Relaxed structures: Fm-3m KCl(100) on P42/mnm CoF2(110)

2 cells of KCl(100) on 2 of CoF2(110), with [010] along [001]; the film is strained by +5.0% and +1.9% in the plane and −0.7% along its normal. The learned potential PET-MAD placed the film on the substrate, for up to three pairs of terminations. DFT then relaxed up to 6 Å on each side of the interface, with the rest of the substrate held and the rest of the film rigid, and the same atoms of each slab alone.

The interface (12 Cl, 24 Co, 48 F and 12 K atoms), relaxed in r2SCAN+rVV10:
96
Lattice="6.3578 0 0 0 6.5501 0 0 0 50.4" pbc="T T F"
F 0.004 6.546 6.992
F 3.183 6.546 6.992
Co 1.594 0.004 8.112
Co 4.773 0.004 8.112
F 1.594 2.069 8.139
F 4.772 2.069 8.139
F 1.592 4.491 8.159
F 4.771 4.491 8.159
Co 0.004 3.278 8.355
Co 3.183 3.278 8.355
F 0.001 0.012 9.55
F 3.18 0.012 9.55
F 0.001 3.269 10.313
F 3.18 3.269 10.313
Co 3.177 0 11.537
Co 6.356 0 11.537
F 1.588 1.29 11.586
F 4.767 1.29 11.586
Co 1.59 3.274 11.62
Co 4.769 3.274 11.62
F 1.589 5.258 11.58
F 4.768 5.258 11.58
F 0 3.275 12.875
F 3.179 3.275 12.875
F 0 0 13.575
F 3.179 0 13.575
Co 1.589 0 14.862
Co 4.768 0 14.862
F 1.589 1.988 14.862
F 4.768 1.988 14.862
Co 0 3.275 14.862
Co 3.179 3.275 14.862
F 1.589 4.562 14.862
F 4.768 4.562 14.862
F 0 0 16.15
F 3.179 0 16.15
F 0 3.275 16.85
F 3.179 3.275 16.85
Co 0 0 18.137
Co 3.179 0 18.137
F 1.589 1.287 18.137
F 4.768 1.287 18.137
Co 1.589 3.275 18.137
Co 4.768 3.275 18.137
F 1.589 5.263 18.137
F 4.768 5.263 18.137
F 0 3.275 19.425
F 3.179 3.275 19.425
F 0 0 20.125
F 3.179 0 20.125
Co 4.768 0.003 21.419
F 1.589 1.98 21.435
F 4.769 1.987 21.42
Co 0 3.273 21.431
Co 3.178 3.273 21.431
F 1.59 4.559 21.418
F 4.768 4.566 21.437
Co 1.589 6.543 21.419
F 0 6.548 22.732
F 3.178 6.545 22.732
F 3.177 3.272 23.424
F 6.357 3.272 23.424
F 4.767 1.215 24.63
F 1.588 5.326 24.633
Co 3.178 6.546 24.735
Co 6.356 6.546 24.736
Co 4.766 3.222 24.777
Co 1.587 3.319 24.78
F 1.588 1.239 24.956
F 4.767 5.302 24.956
F 3.177 3.271 25.965
F 6.355 3.267 25.965
Cl 4.759 1.188 27.822
Cl 1.579 5.339 27.829
K 1.582 1.903 27.885
K 4.759 4.624 27.885
K 4.752 1.508 30.952
Cl 1.573 1.701 30.975
Cl 4.751 4.78 30.974
K 1.572 4.974 30.954
K 1.563 1.595 34.065
Cl 4.742 1.595 34.065
Cl 1.563 4.87 34.065
K 4.742 4.87 34.065
Cl 1.563 1.595 37.163
K 4.742 1.595 37.163
K 1.563 4.87 37.163
Cl 4.742 4.87 37.163
K 1.575 1.604 40.268
Cl 4.737 1.592 40.264
Cl 1.558 4.867 40.264
K 4.754 4.879 40.268
K 4.744 1.596 43.342
K 1.565 4.871 43.342
Cl 1.564 1.593 43.365
Cl 4.743 4.868 43.365

The strained slab of Fm-3m KCl(100) alone (12 Cl and 12 K atoms), relaxed in r2SCAN+rVV10:
24
Lattice="6.3578 0 0 0 6.5501 0 0 0 28.8" pbc="T T F"
Cl 4.724 1.594 6.646
Cl 1.548 4.868 6.645
K 1.546 1.599 6.674
K 4.719 4.872 6.676
Cl 1.558 1.583 9.745
K 4.746 1.587 9.739
K 1.567 4.855 9.737
Cl 4.742 4.858 9.749
K 1.556 1.59 12.855
Cl 4.734 1.59 12.855
Cl 1.556 4.865 12.855
K 4.734 4.865 12.855
Cl 1.556 1.59 15.953
K 4.734 1.59 15.953
K 1.556 4.865 15.953
Cl 4.734 4.865 15.953
K 1.567 1.599 19.058
Cl 4.729 1.587 19.054
Cl 1.55 4.862 19.054
K 4.746 4.874 19.058
K 4.736 1.591 22.132
K 1.557 4.866 22.132
Cl 1.556 1.588 22.155
Cl 4.735 4.863 22.155
